Relaxed point defects in GaIn3Se4S2 (I41/amd)

Each is one defect in a periodic cell, named by the atoms that it adds and removes. Nearby atoms may have rearranged, and its site needn't be the most stable one. Unless it was free, the lattice is the bulk crystal's, which may come from another functional.

One interstitial Ag atom (AgGa8In24S16Se32), relaxed in r2SCAN+rVV10 with the lattice free:
81
Lattice="7.8174 7.8174 0 7.8336 -7.8336 0 -11.7503 11.7503 -16.5322" pbc="T T T"
In -3.919 7.827 -16.501
In 3.9 11.732 -16.501
In -3.923 11.75 -16.475
In -3.93 15.643 -16.475
Se -5.882 9.794 -16.445
Se -1.962 9.794 -16.447
Se 1.943 9.766 -16.447
Se -1.971 17.599 -16.445
Ga -7.835 9.788 -14.987
Ga -0.01 9.78 -14.988
S -3.92 4.041 -13.964
S -3.917 7.702 -13.964
S -3.923 11.867 -13.938
S -3.93 15.526 -13.938
In -5.689 5.874 -13.804
In -2.148 5.869 -13.804
In -5.699 13.692 -13.787
In -2.155 13.701 -13.787
Se -0.008 4.005 -13.67
Se -0.008 7.724 -13.679
Se -0.012 11.836 -13.679
Se -0.012 15.555 -13.67
Se -1.868 5.865 -11.069
Se 1.851 5.865 -11.059
Se -1.871 13.695 -11.059
Se 1.848 13.694 -11.069
In -0.014 8.008 -10.951
In -0.005 11.552 -10.951
In 0.001 0.184 -10.934
In -0.004 3.725 -10.934
S -1.832 1.953 -10.775
S 1.829 1.955 -10.775
S -1.839 9.784 -10.8
S 1.82 9.776 -10.8
Ga -3.918 5.871 -9.752
Ga 3.907 5.863 -9.75
Se 3.921 3.911 -8.291
Se -3.913 7.824 -8.294
Se 3.893 7.815 -8.292
In -1.956 9.783 -8.264
In 1.936 9.776 -8.264
Se 3.893 11.735 -8.294
In 1.954 1.953 -8.237
Se -0.003 3.921 -8.165
Se 7.825 3.908 -8.172
Se -0.011 7.818 -8.172
Se 7.817 7.805 -8.165
In 5.859 9.772 -8.237
Ga -0.006 5.867 -6.731
Ga 7.82 5.859 -6.731
S 5.749 1.949 -5.672
S 2.111 1.951 -5.692
S 2.065 9.777 -5.672
S 5.703 9.775 -5.692
In 3.901 0.148 -5.543
In 3.902 3.751 -5.54
In 3.912 7.975 -5.54
In 3.913 11.578 -5.543
Se 2.046 -1.974 -5.397
Se 5.784 -1.951 -5.397
Se 2.038 5.874 -5.398
Se 5.776 5.852 -5.398
Ag 7.824 1.946 -4.103
Se 3.904 -3.832 -2.81
Se 3.926 -0.093 -2.81
Se 3.918 3.994 -2.808
Se 3.896 7.732 -2.808
In 6.026 -1.977 -2.663
In 9.628 -1.975 -2.666
In 6.019 5.868 -2.666
In 9.622 5.869 -2.663
S 7.828 -3.767 -2.515
S 7.826 -0.128 -2.535
S 7.821 4.021 -2.535
S 7.819 7.659 -2.515
Ga 3.911 1.95 -1.476
Ga 11.737 1.943 -1.476
Se 5.862 1.945 -0.034
Se 9.785 1.947 -0.034
Se 13.682 1.939 -0.041
Se 1.965 1.953 -0.041
